Relaxed surfaces of Zr3Co3Bi2LiSn (P3m1)

Miller indices refer to the conventional cell with roughly a = 4.4 Å, c = 10.7 Å. A slab's termination, or an adsorbate's site, needn't be the most stable one. Unless it was free, the lattice is the bulk crystal's, which may come from another functional.

A (0001) slab (2 Bi, 3 Co, 1 Li, 1 Sn and 3 Zr atoms), relaxed in r2SCAN+rVV10 with the first 4 atoms held:
10
Lattice="4.3744 0 0 -2.1872 3.7884 0 0 0 23.9771" pbc="T T F"
Li 0 0 10.287
Sn 2.187 1.263 11.198
Co 0 2.526 11.966
Zr 0 0 12.954
Bi 0 0 7.517
Co 2.187 1.263 8.479
Zr 0 2.526 9.284
Bi 0 2.526 14.701
Co 0 0 15.624
Zr 2.187 1.263 16.411

A (11-20) slab (10 Bi, 15 Co, 5 Li, 5 Sn and 15 Zr atoms), relaxed in r2SCAN+rVV10:
50
Lattice="7.5767 0 0 0 10.7359 0 0 0 23.7489" pbc="T T F"
Li 6.987 7.732 6.135
Bi 2.618 1.842 7.279
Bi 0.103 5.331 7.253
Sn 5.051 9.045 7.405
Zr 2.538 7.208 7.536
Zr 0.095 0.004 7.713
Co 0.013 2.681 7.729
Zr 5.1 3.613 7.686
Co 5.058 6.321 7.708
Co 2.545 9.78 7.678
Zr 6.381 7.096 9.542
Zr 3.707 0.067 9.648
Zr 1.222 3.529 9.615
Co 1.329 6.32 9.621
Co 3.829 2.724 9.662
Bi 3.756 5.339 9.741
Li 3.896 8.136 9.696
Sn 1.255 8.938 9.717
Co 6.363 9.821 9.677
Bi 6.273 1.732 9.762
Zr 0.059 0.024 11.874
Bi 2.538 1.825 11.874
Co 7.572 2.685 11.874
Zr 5.088 3.61 11.874
Bi 0.042 5.331 11.874
Co 5.091 6.322 11.874
Zr 2.549 7.162 11.874
Li 7.491 8.051 11.874
Sn 5.063 9.036 11.874
Co 2.523 9.79 11.874
Bi 6.273 1.732 13.986
Bi 3.756 5.339 14.007
Sn 1.255 8.938 14.032
Zr 3.707 0.067 14.101
Co 3.829 2.724 14.087
Zr 1.222 3.529 14.134
Co 1.329 6.32 14.128
Li 3.896 8.136 14.053
Co 6.363 9.821 14.072
Zr 6.381 7.096 14.207
Zr 0.095 0.004 16.036
Co 0.013 2.681 16.02
Co 5.058 6.321 16.041
Zr 5.1 3.613 16.063
Co 2.545 9.78 16.071
Zr 2.538 7.208 16.213
Sn 5.051 9.045 16.344
Bi 2.618 1.842 16.47
Bi 0.103 5.331 16.496
Li 6.987 7.732 17.614

A (0001) slab (2 Bi, 3 Co, 1 Li, 1 Sn and 3 Zr atoms), relaxed in r2SCAN+rVV10 with the first 3 atoms held:
10
Lattice="4.3744 0 0 -2.1872 3.7884 0 0 0 24.7636" pbc="T T F"
Bi 0 2.526 11.9
Co 0 0 12.812
Zr 2.187 1.263 13.69
Li 0 0 7.271
Sn 2.187 1.263 8.561
Co 0 2.526 9.176
Zr 0 0 10.148
Bi 0 0 15.488
Co 2.187 1.263 16.368
Zr 0 2.526 17.174

A (10-11) slab (6 Bi, 9 Co, 3 Li, 3 Sn and 9 Zr atoms), relaxed in r2SCAN+rVV10 with the first 10 atoms held:
30
Lattice="4.3744 0 0 2.1872 11.3847 0 0 0 24.8501" pbc="T T F"
Zr 2.187 1.252 11.074
Zr 4.374 5.042 11.072
Zr 2.187 8.894 11.092
Co 4.374 0.004 11.973
Co 2.187 3.836 11.986
Co 4.374 7.542 11.954
Bi 4.374 2.49 12.85
Sn 2.187 6.397 12.89
Bi 4.374 10.108 12.86
Li 4.374 5.119 13.778
Zr 2.187 6.429 7.484
Zr 4.374 2.484 7.595
Zr 4.374 10.068 7.608
Co 2.187 1.246 8.385
Co 4.374 5.125 8.434
Co 2.187 8.8 8.408
Bi 2.187 3.783 9.226
Sn 4.374 7.625 9.277
Bi 2.187 11.363 9.28
Li 2.187 6.373 10.223
Zr 4.373 0 14.682
Zr 2.187 3.751 14.691
Zr 4.374 7.655 14.684
Co 2.187 6.274 15.545
Co 4.373 10.115 15.535
Co 4.373 2.59 15.577
Sn 4.374 5.131 16.348
Bi 2.185 1.218 16.447
Bi 2.186 8.844 16.398
Li 2.188 3.826 17.635

A (10-14) slab (10 Bi, 15 Co, 5 Li, 5 Sn and 15 Zr atoms), relaxed in r2SCAN+rVV10 with the first 10 atoms held:
50
Lattice="4.3744 0 0 0 18.5711 0 0 0 23.8635" pbc="T T F"
Bi 0 3.105 11.911
Co 2.187 4.663 11.925
Zr 0 6.201 11.911
Bi 0 9.278 11.886
Zr 0 12.389 11.907
Co 2.187 17.012 11.88
Zr 0 0.043 11.956
Co 2.187 10.877 11.957
Li 2.187 13.981 11.971
Sn 0 15.538 11.983
Li 2.187 2.378 6.096
Bi 0 9.212 7.314
Bi 0 15.436 7.326
Sn 0 3.146 7.482
Zr 0 0.106 7.642
Co 2.187 4.645 7.746
Zr 0 6.153 7.703
Co 2.187 10.846 7.732
Zr 0 12.325 7.695
Co 2.187 17.069 7.769
Co 0 1.487 9.671
Zr 2.187 3.125 9.671
Co 0 7.71 9.689
Zr 2.187 9.337 9.656
Co 0 13.922 9.747
Zr 2.187 15.503 9.662
Li 0 17.036 9.749
Sn 2.187 0.095 9.796
Bi 2.187 6.24 9.795
Bi 2.187 12.404 9.759
Bi 2.187 0.081 14.032
Bi 2.187 6.233 14.031
Co 0 1.551 14.149
Co 0 7.724 14.137
Li 0 10.838 14.134
Sn 2.187 12.455 14.136
Co 0 13.869 14.126
Zr 2.187 3.173 14.167
Zr 2.187 9.254 14.191
Zr 2.187 15.577 14.219
Co 2.187 4.695 16.12
Zr 0 6.145 16.127
Co 2.187 10.803 16.078
Co 2.187 17.095 16.107
Zr 0 18.558 16.133
Zr 0 12.475 16.226
Sn 0 9.303 16.406
Bi 0 3.046 16.515
Bi 0 15.47 16.542
Li 2.187 8.383 17.712

A (10-13) slab (8 Bi, 12 Co, 4 Li, 4 Sn and 12 Zr atoms), relaxed in r2SCAN+rVV10 with the first 14 atoms held:
40
Lattice="4.3744 0 0 2.1872 15.6341 0 0 0 25.2454" pbc="T T F"
Zr 2.187 10.732 10.972
Co 4.374 9.211 11.201
Bi 2.187 7.667 11.405
Zr 2.187 4.64 11.879
Co 4.374 3.044 12.028
Sn 2.187 1.599 12.337
Li 4.374 0.055 12.543
Zr 4.374 14.104 12.703
Co 2.187 12.614 12.964
Bi 4.374 11.021 13.118
Zr 4.374 7.978 13.573
Co 2.187 6.457 13.803
Bi 4.374 4.913 14.007
Zr 4.374 1.887 14.481
Zr 2.187 4.177 7.639
Bi 2.187 0.885 7.735
Co 4.374 2.599 7.985
Zr 4.374 13.463 8.54
Bi 4.374 10.353 8.64
Co 2.187 11.998 8.808
Zr 4.374 7.349 9.282
Co 2.187 5.787 9.477
Sn 4.374 4.4 9.763
Li 2.187 2.763 9.917
Zr 4.374 1.241 10.045
Co 4.374 15.336 10.352
Bi 2.187 13.815 10.574
Co 2.187 0.22 14.668
Sn 2.187 14.448 14.901
Li 4.374 12.886 15.066
Zr 2.187 11.236 15.313
Co 4.374 9.856 15.57
Bi 2.187 8.166 15.902
Zr 2.187 5.122 16.056
Co 4.374 3.67 16.222
Bi 2.187 2.156 16.839
Zr 4.374 14.821 16.954
Co 2.187 13.078 17.064
Sn 4.374 11.808 17.442
Li 2.187 10.078 18.023

A (01-12) slab (8 Bi, 12 Co, 4 Li, 4 Sn and 12 Zr atoms), relaxed in r2SCAN+rVV10 with the first 16 atoms held:
40
Lattice="4.3744 0 0 0 13.1402 0 0 0 27.4128" pbc="T T F"
Sn 2.187 11.004 12.134
Zr 0 0.026 12.153
Bi 2.187 2.171 12.185
Zr 0 4.361 12.185
Bi 2.187 6.526 12.202
Zr 0 8.737 12.187
Co 2.187 4.372 13.722
Co 2.187 8.785 13.7
Li 0 10.988 13.69
Co 2.187 13.087 13.754
Sn 0 0.048 15.229
Zr 2.187 2.211 15.248
Bi 0 4.355 15.28
Zr 2.187 6.545 15.28
Bi 0 8.711 15.298
Zr 2.187 10.922 15.283
Li 0 7.26 6.593
Co 2.187 8.519 7.868
Bi 0 0.034 8.959
Bi 0 4.352 8.963
Zr 2.187 6.509 9.037
Sn 0 8.79 9.033
Zr 2.187 11.051 9.128
Zr 2.187 2.193 9.213
Co 0 2.192 10.637
Li 2.187 8.769 10.586
Co 0 10.927 10.645
Co 0 6.612 10.658
Li 2.187 0.017 16.82
Co 0 2.194 16.811
Co 0 6.491 16.8
Co 0 10.984 16.77
Zr 0 4.285 18.279
Zr 0 8.7 18.31
Zr 0 0.134 18.421
Sn 2.187 2.296 18.398
Bi 2.187 6.417 18.457
Bi 2.187 10.923 18.459
Co 2.187 0.077 19.583
Co 2.187 8.673 19.61
